Relaxed surfaces of Sr2Th2PAs3 (R-3m)

Miller indices refer to the conventional cell with roughly a = 8.7 Å, c = 21.2 Å. A slab's termination, or an adsorbate's site, needn't be the most stable one. Unless it was free, the lattice is the bulk crystal's, which may come from another functional.

A (01-12) slab (12 As, 4 P, 8 Sr and 8 Th atoms), relaxed in r2SCAN+rVV10 with the first 16 atoms held:
32
Lattice="8.6624 0 0 0 8.6805 0 0 0 25.0256" pbc="T T F"
As 2.284 2.209 10.92
As 6.378 2.209 10.92
Sr 0 0.036 11.002
Th 4.331 0.036 11.002
Sr 0 4.376 11.002
Th 4.331 4.376 11.002
As 2.284 6.543 11.084
As 6.378 6.543 11.084
P 4.331 8.546 13.942
As 4.331 4.501 13.982
Sr 2.166 2.215 14.068
Sr 6.497 2.215 14.068
Th 2.166 6.556 14.068
Th 6.497 6.556 14.068
P 0 4.565 14.194
As 0 8.61 14.154
As 0 0.184 7.81
P 0 4.125 7.92
Sr 2.139 6.536 7.939
Sr 6.524 6.536 7.939
Th 2.13 2.199 8.045
Th 6.533 2.199 8.045
As 4.331 4.226 7.997
P 4.331 0.239 8.113
Th 0 0.085 17.039
Th 0 4.364 16.982
As 2.017 6.564 17.05
As 6.646 6.564 17.05
Sr 4.331 0.074 17.077
As 1.997 2.22 17.22
As 6.666 2.22 17.22
Sr 4.331 4.365 17.159

A (11-20) slab (18 As, 6 P, 12 Sr and 12 Th atoms), relaxed in r2SCAN+rVV10:
48
Lattice="8.6805 0 0 0.0361 12.2633 0 0 0 28.6137" pbc="T T F"
As 6.604 6.187 7.949
Sr 6.469 9.224 8.035
Th 6.179 3.417 8.113
As 3.304 4.029 8.405
As 8.366 3.203 9.904
As 0.115 9.142 9.942
Sr 4.337 0.021 10.035
Sr 8.559 0.049 10.004
Th 8.64 6.213 10.038
Th 4.418 6.315 10.053
P 4.286 9.143 10.05
P 4.455 3.237 10.24
As 2.175 6.281 11.987
Sr 2.058 3.154 12.113
As 6.559 6.142 12.059
Th 2.183 9.285 12.069
As 2.112 0.026 12.18
Th 6.481 3.146 12.212
Sr 6.553 9.288 12.196
As 6.464 0.16 12.274
Th 8.651 0.046 14.307
Th 4.277 0.078 14.307
P 8.482 3.029 14.307
As 4.359 3.067 14.307
Sr 0.042 6.24 14.307
Sr 4.329 6.234 14.307
P 0.229 9.412 14.307
As 4.2 9.384 14.307
As 6.464 0.16 16.339
As 2.112 0.026 16.434
Th 6.481 3.146 16.402
Sr 6.553 9.288 16.418
Sr 2.058 3.154 16.5
Th 2.183 9.285 16.545
As 6.559 6.142 16.554
As 2.175 6.281 16.627
P 4.455 3.237 18.373
Sr 4.337 0.021 18.578
Sr 8.559 0.049 18.61
Th 8.64 6.213 18.575
Th 4.418 6.315 18.561
P 4.286 9.143 18.563
As 8.366 3.203 18.71
As 0.115 9.142 18.672
As 3.304 4.029 20.209
Th 6.179 3.417 20.5
Sr 6.469 9.224 20.578
As 6.604 6.187 20.665

A (12-32) slab (24 As, 8 P, 16 Sr and 16 Th atoms), relaxed in r2SCAN+rVV10 with the first 32 atoms held:
64
Lattice="12.2633 0 0 6.0933 13.7222 0 0 0 25.435" pbc="T T F"
As 6.018 9.647 10.55
As 2.967 2.642 10.627
Sr 6.119 2.751 10.664
Th 12.251 2.751 10.664
As 9.271 2.861 10.7
Sr 9.166 9.612 10.664
Th 15.297 9.612 10.664
As 12.313 9.578 10.777
As 0.075 0.049 11.922
Th 3.059 0.009 12.034
Sr 9.191 0.009 12.034
P 9.299 6.7 11.977
Sr 6.106 6.87 12.034
Th 12.238 6.87 12.034
P 15.177 7.039 12.09
As 12.137 13.69 12.145
As 12.162 4.161 13.29
Sr 3.047 4.127 13.404
Th 9.178 4.127 13.404
As 15.205 10.878 13.367
Sr 6.093 10.988 13.404
Th 12.225 10.988 13.404
As 9.245 11.098 13.44
As 6.194 4.093 13.517
P 3.18 1.214 14.717
As 12.313 8.286 14.662
Th 6.119 1.384 14.773
Sr 12.251 1.384 14.773
P 9.058 1.554 14.83
Sr 9.166 8.245 14.773
Th 15.297 8.245 14.773
As 6.018 8.205 14.885
As 5.89 1.281 7.868
As 9.008 8.052 7.921
Sr 9.094 1.166 8.037
Sr 12.267 8.107 7.991
As 15.497 8.289 8.021
As 12.406 1.263 8.062
Th 6.105 8.067 8.134
Th 3.104 1.138 8.158
As 6.241 5.525 9.241
Sr 12.265 12.378 9.338
As 12.146 5.445 9.418
Sr 3.069 5.557 9.382
Th 9.185 5.612 9.432
P 15.461 12.246 9.397
Th 6 12.439 9.414
P 8.989 12.478 9.456
Th 6.033 5.403 16.044
Th 9.156 12.267 16.04
As 12.132 12.417 16.03
As 9.047 5.429 16.069
Sr 12.27 5.445 16.126
As 3.163 5.592 16.14
Sr 15.322 12.351 16.096
As 6.217 12.36 16.201
Th 9.222 2.893 17.27
P 15.54 9.621 17.278
Th 6.086 9.804 17.28
Sr 2.947 2.836 17.374
As 6.258 2.846 17.378
Sr 12.265 9.75 17.405
P 8.934 9.874 17.407
As 12.005 2.78 17.571

A (11-26) slab (24 As, 8 P, 16 Sr and 16 Th atoms), relaxed in r2SCAN+rVV10 with the first 32 atoms held:
64
Lattice="12.2633 0 0 -6.1189 13.6994 0 0 0 25.505" pbc="T T F"
P 2.99 9.552 10.554
Th 3.111 2.759 10.724
Sr 9.242 2.759 10.724
As 6.095 2.872 10.69
Th 0.051 9.608 10.724
Sr 6.183 9.608 10.724
As 0.126 2.645 10.759
P -2.888 9.665 10.894
As 3.203 5.464 11.987
Sr 0.051 5.5 12.096
Th 6.183 5.5 12.096
As -0.024 12.238 12.137
Th -3.008 12.35 12.096
Sr 3.123 12.35 12.096
As 6.271 12.462 12.056
As 9.163 5.537 12.206
P 2.99 1.336 13.299
As -0.024 8.356 13.434
Th 0.051 1.392 13.469
Sr 6.183 1.392 13.469
As 6.271 8.128 13.503
Th -3.008 8.242 13.469
Sr 3.123 8.242 13.469
P 9.376 1.449 13.638
As -2.916 10.947 14.731
Sr 3.123 4.134 14.841
Th 9.255 4.134 14.841
As 6.271 4.245 14.8
Th 0.064 10.984 14.841
Sr 6.196 10.984 14.841
As -0.024 4.022 14.882
As 3.044 11.02 14.951
P 8.944 4.232 8.029
As 6.022 11.152 7.98
Sr -0.107 4.267 8.092
As 0.238 10.929 8.082
Sr -2.983 11.057 8.12
Th 6.242 4.309 8.2
Th 3.11 11.1 8.236
P 3.318 4.265 8.252
As 3.255 13.681 9.29
As 6.053 6.818 9.437
Sr -2.999 6.851 9.403
As 0.159 6.967 9.355
Th -6.072 13.606 9.442
Sr 0.082 13.683 9.373
As 3.007 0.065 9.466
Th 3.04 6.768 9.462
P 9.119 6.819 15.983
Sr 3.151 0.096 16.125
Th 9.183 0.143 16.065
As 12.197 0.097 16.134
Th 6.202 6.959 16.102
Sr 0.097 6.889 16.163
P 3.309 6.947 16.202
As 0.191 13.631 16.193
Th 3.136 9.379 17.337
Th 0.107 2.594 17.387
Sr 6.089 2.628 17.517
As 9.411 2.683 17.454
Sr -2.972 9.414 17.471
As 0.258 9.617 17.469
As 2.888 2.735 17.645
As 6.038 9.393 17.595
